Relaxed structures: AlAs0.8125Sb0.1875/GaAs0.9375Sb0.0625 on GaAs0.9375Sb0.0625(001)

Each layer is strained to the substrate's lattice, and an alloy is one quasirandom cell.

Bulk AlAs0.8125Sb0.1875, strained in its (001) plane (AlAs0.8125Sb0.1875), relaxed in r2SCAN+rVV10:
{"group": "Pmm2", "cell": {"a": 8.033, "b": 8.033, "c": 11.666}, "sites": [["Al", "2e", 0.2357, 0, 0.8072], ["Al", "2e", 0.2472, 0, 0.3152], ["Al", "2f", 0.2357, 0.5, 0.3076], ["Al", "2f", 0.2377, 0.5, 0.8056], ["Al", "2g", 0, 0.2482, 0.0599], ["Al", "2g", 0, 0.2494, 0.5583], ["Al", "2h", 0.5, 0.2382, 0.5689], ["Al", "2h", 0.5, 0.2499, 0.0779], ["As", "1a", 0, 0, 0.4377], ["As", "1a", 0, 0, 0.9377], ["As", "1b", 0, 0.5, 0.4381], ["As", "1b", 0, 0.5, 0.9374], ["As", "1c", 0.5, 0, 0.4372], ["As", "4i", 0.2424, 0.2473, 0.19], ["As", "4i", 0.2438, 0.2481, 0.6849], ["Sb", "1c", 0.5, 0, 0.9372], ["Sb", "1d", 0.5, 0.5, 0.4371], ["Sb", "1d", 0.5, 0.5, 0.9374]]}

A superlattice of the two layers (24 Al, 43 As, 24 Ga and 5 Sb atoms), relaxed in r2SCAN:
96
Lattice="8.0327 0 0 0 8.0327 0 0 0 34.5344" pbc="T T T"
Al 0 0.015 0.763
Al 4.016 0.001 0.773
Al 0 4.001 0.763
Al 4.016 4.015 0.773
As 2.001 0.021 2.186
As 6.032 0.021 2.186
As 2.001 3.995 2.186
As 6.032 3.995 2.186
Al 2.015 2.008 3.649
Al 6.018 2.008 3.649
Al 1.925 6.025 3.561
Al 6.108 6.025 3.561
As 0 2.008 5.055
As 4.016 2.008 5.106
As 0 6.025 5.057
Sb 4.016 6.025 5.108
Al 0 0.005 6.476
Al 0 4.012 6.476
Al 4.016 0.096 6.636
Al 4.016 3.921 6.636
As 1.949 0.015 7.974
As 6.083 0.015 7.974
As 1.949 4.001 7.974
As 6.083 4.001 7.974
Al 1.891 2.008 9.404
Al 6.142 2.008 9.404
Al 1.907 6.025 9.386
Al 6.126 6.025 9.386
As 0 2.008 10.929
Sb 4.016 2.008 10.926
As 0 6.025 10.926
Sb 4.016 6.025 10.928
Al 0 0.015 12.355
Al 0 4.002 12.355
Al 4.016 0 12.573
Al 4.016 4.016 12.573
As 1.941 0.022 13.879
As 6.092 0.022 13.879
As 1.941 3.995 13.879
As 6.092 3.995 13.879
Al 1.976 2.008 15.344
Al 6.057 2.008 15.344
Al 1.878 6.025 15.252
Al 6.155 6.025 15.252
As 4.016 2.008 16.74
Sb 4.016 6.025 16.732
As 0 2.008 16.795
As 0 6.025 16.799
Ga 0 0.005 18.218
Ga 0 4.011 18.218
Ga 4.016 0.082 18.252
Ga 4.016 3.934 18.252
As 2.003 0.015 19.649
As 6.03 0.015 19.649
As 2.003 4.001 19.649
As 6.03 4.001 19.649
Ga 1.999 2.008 21.071
Ga 6.033 2.008 21.071
Ga 2.013 6.025 21.054
Ga 6.02 6.025 21.054
As 0 2.008 22.47
As 4.016 2.008 22.48
As 0 6.025 22.472
As 4.016 6.025 22.481
Ga 0 0.015 23.877
Ga 4.016 0.001 23.9
Ga 0 4.001 23.877
Ga 4.016 4.016 23.9
As 1.992 0.017 25.302
As 6.041 0.017 25.302
As 1.992 3.999 25.303
As 6.041 3.999 25.303
Ga 1.922 6.025 26.675
Ga 6.11 6.025 26.675
Ga 2.005 2.008 26.759
Ga 6.028 2.008 26.759
As 0 2.008 28.182
As 4.016 2.008 28.187
As 0 6.025 28.175
Sb 4.016 6.024 28.18
Ga 0 0.002 29.604
Ga 0 4.014 29.604
Ga 4.016 0.085 29.686
Ga 4.016 3.931 29.686
As 1.991 0.014 31.059
As 6.042 0.015 31.059
As 1.991 4.002 31.059
As 6.042 4.002 31.059
Ga 1.996 2.008 32.482
Ga 6.037 2.008 32.482
Ga 2.01 6.025 32.466
Ga 6.023 6.025 32.466
As 0 2.008 33.895
As 4.016 2.008 33.891
As 0 6.025 33.898
As 4.016 6.025 33.893
